Relaxed structures from a DFT study of these cases:
- RuO4 adsorbed on a full inhibitor layer of butylphosphonic acid (bound by BuPO3H2 → PC4H10O3* + ½ H2; 5.7 per nm²) on bare Ru(0001)
- the reaction [C4H8O3P]H* + RuO4 → [C4H8O3P]ORuO2(OH)* at a full inhibitor layer of butylphosphonic acid (bound by BuPO3H2 → PC4H10O3* + ½ H2; 5.7 per nm²) on bare Ru(0001)
- the reaction RuO4 → RuO3* + O* at a full inhibitor layer of butylphosphonic acid (bound by BuPO3H2 → PC4H10O3* + ½ H2; 5.7 per nm²) on bare Ru(0001)
- RuO4 adsorbed on a full inhibitor layer of butylphosphonic acid (bound by BuPO3H2 → PC4H10O3* + ½ H2; 5.7 per nm²), less one molecule per cell, on bare Ru(0001)
- the reaction RuO4 → RuO3* + O* at a full inhibitor layer of butylphosphonic acid (bound by BuPO3H2 → PC4H10O3* + ½ H2; 5.7 per nm²), less one molecule per cell, on bare Ru(0001)
- the reaction RuO4 → RuO4* (between the inhibitors) at a full inhibitor layer of butylphosphonic acid (bound by BuPO3H2 → PC4H10O3* + ½ H2; 5.7 per nm²), less one molecule per cell, on bare Ru(0001)

They can include metastable forms and reference structures, such as a clean host or a free molecule. Learned potentials proposed many of the starting structures, and made any amorphous part.

A slab (C32H80O24P8Ru100), relaxed in r2SCAN+rVV10 with the first 50 atoms held:
244
Lattice="13.485 0 0 -6.7425 11.6784 0 0 0 30" pbc="T T F"
Ru 0 1.557 6
Ru 2.697 1.557 6
Ru 5.394 1.557 6
Ru 8.091 1.557 6
Ru 10.788 1.557 6
Ru -1.349 3.893 6
Ru 1.348 3.893 6
Ru 4.045 3.893 6
Ru 6.742 3.893 6
Ru 9.439 3.893 6
Ru -2.697 6.229 6
Ru 0 6.229 6
Ru 2.697 6.229 6
Ru 5.394 6.229 6
Ru 8.091 6.229 6
Ru -4.046 8.564 6
Ru -1.349 8.564 6
Ru 1.348 8.564 6
Ru 4.045 8.564 6
Ru 6.742 8.564 6
Ru -5.394 10.9 6
Ru -2.697 10.9 6
Ru 0 10.9 6
Ru 2.697 10.9 6
Ru 5.394 10.9 6
Ru 1.348 0.779 8.126
Ru 4.045 0.779 8.126
Ru 6.742 0.779 8.126
Ru 9.439 0.779 8.126
Ru 12.136 0.779 8.126
Ru 0 3.114 8.126
Ru 2.697 3.114 8.126
Ru 5.394 3.114 8.126
Ru 8.091 3.114 8.126
Ru 10.788 3.114 8.126
Ru -1.349 5.45 8.126
Ru 1.348 5.45 8.126
Ru 4.045 5.45 8.126
Ru 6.742 5.45 8.126
Ru 9.439 5.45 8.126
Ru -2.697 7.786 8.126
Ru 0 7.786 8.126
Ru 2.697 7.786 8.126
Ru 5.394 7.786 8.126
Ru 8.091 7.786 8.126
Ru -4.046 10.121 8.126
Ru -1.349 10.121 8.126
Ru 1.348 10.121 8.126
Ru 4.045 10.121 8.126
Ru 6.742 10.121 8.126
Ru 8.097 1.569 10.249
Ru 10.779 1.557 10.245
Ru -1.361 3.894 10.249
Ru -0.002 6.227 10.238
Ru 8.093 6.23 10.243
Ru -4.049 8.557 10.248
Ru 6.745 8.56 10.247
Ru 0.003 1.555 10.251
Ru 2.699 1.561 10.265
Ru 5.402 1.557 10.259
Ru 1.348 3.895 10.255
Ru 4.043 3.892 10.267
Ru 6.751 3.897 10.272
Ru 9.429 3.892 10.261
Ru -2.703 6.221 10.262
Ru 2.695 6.229 10.257
Ru 5.397 6.229 10.258
Ru -1.354 8.562 10.257
Ru 1.349 8.561 10.272
Ru 4.046 8.58 10.257
Ru -5.398 10.898 10.261
Ru -2.691 10.894 10.259
Ru 0.006 10.887 10.261
Ru 2.701 10.891 10.271
Ru 5.389 10.894 10.263
Ru 1.365 0.777 12.307
Ru 4.076 0.78 12.286
Ru 6.795 0.759 12.261
Ru 9.401 0.796 12.292
Ru 12.122 0.809 12.267
Ru -0.031 3.112 12.272
Ru 2.68 3.121 12.313
Ru 5.385 3.111 12.299
Ru 10.761 3.142 12.277
Ru -1.388 5.425 12.274
Ru 9.454 5.443 12.284
Ru 1.326 5.458 12.287
Ru 4.048 5.463 12.286
Ru 6.766 5.476 12.32
Ru -2.746 7.753 12.317
Ru -0.024 7.754 12.28
Ru 2.736 7.796 12.287
Ru 5.423 7.798 12.261
Ru 8.089 7.762 12.27
Ru -4.048 10.109 12.282
Ru -1.331 10.113 12.306
Ru 1.36 10.08 12.33
Ru 6.753 10.096 12.301
Ru 4.062 10.15 12.348
Ru 8.091 3.125 12.353
O 8.092 0.441 14.041
O -0.276 7.599 14.331
O -3.993 10.214 14.316
O 1.511 0.72 14.441
O 4.049 0.747 14.372
O 0.005 3.079 14.372
O 1.165 5.342 14.383
O 3.292 7.836 14.424
O -1.232 10.001 14.403
O 6.661 10.147 14.442
O 12.283 0.845 14.452
O 7.884 2.902 14.503
O 2.545 3.228 14.521
O 6.685 5.327 14.471
O 4.139 5.596 14.496
H -0.454 1.49 14.636
O 5.086 3.33 14.573
H 3.675 6.892 14.622
O -2.666 7.872 14.577
O 4.16 10.502 14.583
H 4.081 3.158 14.652
P -3.955 11.65 14.845
P 1.209 3.889 14.896
P -1.262 8.585 14.936
O 1.543 9.543 14.881
P 5.361 4.841 15.011
P 5.519 11.007 14.986
H 5.551 0.977 15.108
P 7.732 1.513 15.091
H -3.436 8.223 15.132
H 6.795 8.808 15.229
H 1.253 6.595 15.434
P 2.333 8.471 15.527
H 7.779 5.739 15.584
O 6.33 1.163 15.705
O 6.709 7.99 15.821
O 1.607 7.212 16.143
H 9.791 1.597 16.203
H -0.757 5.372 16.202
O 8.249 6.092 16.396
O -4.324 8.478 16.445
C 8.775 1.368 16.533
C -3.745 11.507 16.626
H 3.994 1.72 16.74
H -1.27 3.78 16.694
C 0.882 4.022 16.659
P 7.978 7.613 16.672
C -1.191 8.59 16.735
H 4.367 8.704 16.694
H -2.897 10.82 16.717
C 5.922 11.196 16.738
H -6.486 11.388 16.677
H 8.744 0.319 16.847
C 5.437 4.891 16.795
H 11.903 1.522 16.869
C -0.533 4.561 16.906
C 3.335 8.965 16.948
H 5.833 5.877 17.037
H -0.768 7.624 17.024
H 3.289 10.055 16.996
H -0.771 10.693 17.034
H -4.592 10.967 17.049
H 1.007 3.046 17.132
H 6.196 4.161 17.097
H 1.609 4.7 17.1
H -2.234 8.597 17.068
H 0.63 9.688 17.132
H 3.416 5.449 17.199
H 5.808 10.227 17.228
H 8.369 3.339 17.306
H 3.683 3.718 17.252
C 3.309 1.13 17.353
C -0.425 9.725 17.408
C 12.004 0.649 17.52
H 2.396 1.723 17.462
C 4.123 4.679 17.525
C 8.323 2.302 17.659
H 10.991 0.363 17.814
H 7.272 2.091 17.89
H -2.477 6.245 17.92
C -0.7 5.071 18.332
H 3.135 7.262 18.259
C 2.957 8.339 18.29
C 7.448 7.74 18.384
H 0.341 1.298 18.452
H 10.672 4.641 18.544
H -0.02 5.92 18.482
H 6.523 7.171 18.521
H 1.887 8.454 18.481
H 7.196 8.796 18.533
H 4.885 0.359 18.562
C -2.131 5.491 18.63
C 3.95 0.902 18.719
H 10.176 2.474 18.738
C 12.8 1.062 18.759
C 9.142 2.174 18.937
C -0.562 9.658 18.925
H -0.378 4.298 19.04
C 4.297 4.749 19.038
H -1.107 1.995 19.148
H 9.181 1.122 19.245
H 4.227 1.868 19.154
H 8.77 6.26 19.212
H -4.067 7.886 19.233
H -1.613 9.8 19.203
H 6.824 0.022 19.299
H 5.043 4.008 19.349
H 4.718 5.727 19.307
H -0.297 8.65 19.269
H 4.818 8.824 19.259
H -3.965 10.843 19.304
C 8.503 7.305 19.393
C 3.744 8.957 19.437
H 3.576 10.04 19.44
H 1.368 10.509 19.414
H 2.554 3.558 19.53
H 2.255 5.294 19.528
H 6.519 10.76 19.537
H -2.231 5.903 19.637
C 0.312 10.686 19.633
C 3.069 0.141 19.701
H 8.489 4.066 19.767
C 2.99 4.528 19.787
C 12.824 0.025 19.872
H 2.153 0.698 19.914
C 8.564 3.016 20.065
H 5.071 11.493 20.228
H 7.559 2.676 20.327
H -3.159 11.65 20.649
H -0.074 0.372 20.723
H 0.187 10.654 20.718
H 3.558 7.299 20.822
C 8.032 7.472 20.833
C 3.368 8.375 20.791
H 3.135 4.554 20.869
H 9.18 2.968 20.966
H 7.114 6.89 20.981
H 2.305 8.526 20.996
H 7.761 8.52 21.004
H 3.935 8.838 21.601
H 9.352 5.986 21.695
H -3.481 7.625 21.719
C 9.09 7.037 21.838
H 8.745 7.16 22.865

A slab (C32H80O28P8Ru101), relaxed in r2SCAN+rVV10 with the first 50 atoms held:
249
Lattice="13.485 0 0 -6.7425 11.6784 0 0 0 30" pbc="T T F"
Ru 0 1.557 6
Ru 2.697 1.557 6
Ru 5.394 1.557 6
Ru 8.091 1.557 6
Ru 10.788 1.557 6
Ru -1.349 3.893 6
Ru 1.348 3.893 6
Ru 4.045 3.893 6
Ru 6.742 3.893 6
Ru 9.439 3.893 6
Ru -2.697 6.229 6
Ru 0 6.229 6
Ru 2.697 6.229 6
Ru 5.394 6.229 6
Ru 8.091 6.229 6
Ru -4.046 8.564 6
Ru -1.349 8.564 6
Ru 1.348 8.564 6
Ru 4.045 8.564 6
Ru 6.742 8.564 6
Ru -5.394 10.9 6
Ru -2.697 10.9 6
Ru 0 10.9 6
Ru 2.697 10.9 6
Ru 5.394 10.9 6
Ru 1.348 0.779 8.126
Ru 4.045 0.779 8.126
Ru 6.742 0.779 8.126
Ru 9.439 0.779 8.126
Ru 12.136 0.779 8.126
Ru 0 3.114 8.126
Ru 2.697 3.114 8.126
Ru 5.394 3.114 8.126
Ru 8.091 3.114 8.126
Ru 10.788 3.114 8.126
Ru -1.349 5.45 8.126
Ru 1.348 5.45 8.126
Ru 4.045 5.45 8.126
Ru 6.742 5.45 8.126
Ru 9.439 5.45 8.126
Ru -2.697 7.786 8.126
Ru 0 7.786 8.126
Ru 2.697 7.786 8.126
Ru 5.394 7.786 8.126
Ru 8.091 7.786 8.126
Ru -4.046 10.121 8.126
Ru -1.349 10.121 8.126
Ru 1.348 10.121 8.126
Ru 4.045 10.121 8.126
Ru 6.742 10.121 8.126
Ru 10.789 1.54 10.236
Ru 2.702 1.565 10.243
Ru 5.408 1.562 10.245
Ru 1.353 3.906 10.247
Ru -2.704 6.213 10.243
Ru 8.09 6.225 10.245
Ru -4.055 8.566 10.228
Ru 4.047 8.573 10.242
Ru 6.745 8.564 10.244
Ru -5.39 10.899 10.247
Ru 0.001 1.559 10.261
Ru 8.105 1.555 10.285
Ru -1.352 3.896 10.261
Ru 4.047 3.897 10.251
Ru 6.747 3.903 10.261
Ru 9.43 3.888 10.272
Ru -0.006 6.227 10.25
Ru 2.69 6.237 10.252
Ru 5.397 6.231 10.252
Ru -1.344 8.57 10.252
Ru 1.35 8.572 10.274
Ru -2.684 10.893 10.252
Ru 0.015 10.888 10.276
Ru 2.696 10.897 10.3
Ru 5.401 10.901 10.274
Ru -2.741 7.787 12.246
Ru 5.42 7.795 12.249
Ru 12.259 0.74 12.345
Ru 1.388 0.789 12.277
Ru 4.065 0.793 12.252
Ru 6.724 0.766 12.281
Ru 0.037 3.134 12.29
Ru 2.699 3.126 12.282
Ru 5.385 3.129 12.282
Ru 8.036 3.118 12.339
Ru 10.772 3.215 12.334
Ru -1.337 5.441 12.319
Ru 1.342 5.472 12.303
Ru 4.037 5.476 12.269
Ru 6.732 5.477 12.315
Ru -0.031 7.767 12.289
Ru 2.737 7.802 12.279
Ru 8.076 7.784 12.253
Ru -4.035 10.12 12.279
Ru -1.34 10.105 12.322
Ru 4.082 10.098 12.331
Ru 6.773 10.074 12.29
Ru 9.356 0.719 12.388
Ru 9.372 5.453 12.357
Ru 1.368 10.073 12.374
O 10.838 1.588 13.321
O 4.086 0.812 14.347
O -1.441 5.332 14.292
O 9.224 5.571 14.347
O -0.3 7.647 14.345
O -3.959 10.274 14.34
O 1.596 0.792 14.434
O 0.143 3.128 14.354
O 2.657 3.234 14.429
O 1.333 5.396 14.416
O 4.077 5.621 14.427
O -2.757 7.839 14.353
O 6.715 9.761 14.44
O 8.986 0.544 14.455
O 12.709 0.518 14.523
O 6.58 0.785 14.456
O 7.97 2.922 14.501
O 5.131 3.35 14.521
O 6.605 5.41 14.465
O 3.202 7.883 14.462
O -1.327 9.96 14.476
O 4.268 10.36 14.503
H 0.25 0.723 14.633
H 4.118 3.149 14.602
Ru 10.57 4.364 14.642
O 1.459 9.648 14.588
H 5.612 0.929 14.689
H 3.525 6.926 14.674
P 2.864 0.018 14.858
P 1.342 3.926 14.871
H -3.611 8.026 14.911
P -1.408 8.512 14.91
P 7.935 1.481 14.982
P 5.3 4.887 14.983
P 5.649 10.72 14.984
H 6.509 8.421 15.403
P 2.196 8.663 15.425
H 1.115 6.806 15.505
O 10.617 3.056 15.716
H 8.318 5.64 15.769
O -4.618 8.268 15.913
O 1.46 7.474 16.157
O 6.426 7.795 16.186
H 3.328 10.404 16.474
H -0.481 5.255 16.629
C 3.015 0.02 16.658
H -0.893 3.567 16.66
C 1.212 3.923 16.669
O 8.119 5.944 16.71
H -2.058 7.181 16.665
P 7.886 7.491 16.706
C -1.776 8.243 16.658
H -1.649 11.161 16.663
H 4.81 1.206 16.757
C 8.015 1.331 16.773
C 5.125 4.792 16.776
H -2.723 8.782 16.762
C 3.012 9.427 16.828
H 7.046 10.764 16.821
C 5.954 10.858 16.77
H 9.064 1.065 16.941
H -0.757 1.333 16.893
H 4.695 3.798 16.948
H 3.329 5.999 16.873
H 7.414 0.458 17.048
H 2.353 0.799 17.045
H 1.47 2.917 17.02
H 3.906 8.825 17.024
H -4.105 10.733 17.013
C 4.457 0.238 17.133
C -0.208 4.299 17.091
H 1.953 4.614 17.075
H 11.178 0.645 17.239
H 8.16 3.43 17.173
H 6.125 4.788 17.209
H 5.552 9.995 17.301
C 12.249 0.496 17.41
H 6.588 2.739 17.542
C 4.236 5.83 17.458
H 4.752 6.789 17.498
C 7.663 2.554 17.6
H -0.005 7.934 17.834
C -0.909 8.538 17.863
H -0.598 9.585 17.866
H 1.312 10.19 17.906
C 2.196 9.581 18.107
H -2.449 5.207 18.329
C 7.949 7.949 18.438
H 8.098 9.035 18.447
H 11.063 3.472 18.526
H 1.839 8.614 18.458
C -0.458 4.378 18.592
C 4.615 0.215 18.653
H 1.017 1.499 18.744
H 3.361 4.4 18.805
H 8.871 7.505 18.829
H 5.665 0.014 18.9
C 12.556 0.57 18.908
C -1.957 4.397 18.876
C 3.851 5.378 18.864
H 5.857 8.064 18.929
H 3.303 11.253 18.851
H -5.651 11.426 18.92
H 4.848 2.336 19.01
H 0.021 5.27 19.014
H 2.009 6.496 18.984
H 3.172 1.794 19.057
H 9.135 2.149 19.108
C 8.07 2.409 19.061
H -0.001 3.519 19.098
H -2.014 7.192 19.117
C -1.682 8.235 19.145
H -2.7 11.056 19.068
C 0.553 0.644 19.239
H -2.594 8.843 19.171
C 3.019 10.255 19.193
C 4.195 1.517 19.321
H 12.055 1.453 19.318
H 6.581 6.5 19.266
C 6.76 7.579 19.315
H 3.958 9.7 19.324
H 8.359 4.524 19.402
H 5.379 11.386 19.42
H 7.529 1.57 19.517
H 4.756 5.222 19.461
C 2.929 6.366 19.559
H 3.403 7.346 19.651
C 7.819 3.686 19.852
H 6.754 3.939 19.854
H -2.179 4.519 19.939
H 0.715 0.757 20.313
H 4.246 1.45 20.41
H 0.043 7.87 20.401
C -0.866 8.477 20.404
H 1.374 10.93 20.427
H -0.562 9.523 20.479
C 2.302 10.362 20.529
H 2.657 6.031 20.563
C 6.978 7.994 20.766
H 7.216 9.064 20.798
H 8.14 3.592 20.891
H 2.045 9.376 20.922
H 7.859 7.473 21.157
H -1.431 8.227 21.304
H 4.899 8.277 21.315
H 2.921 10.872 21.271
H 5.503 6.649 21.616
C 5.771 7.708 21.648
H 5.963 7.973 22.688
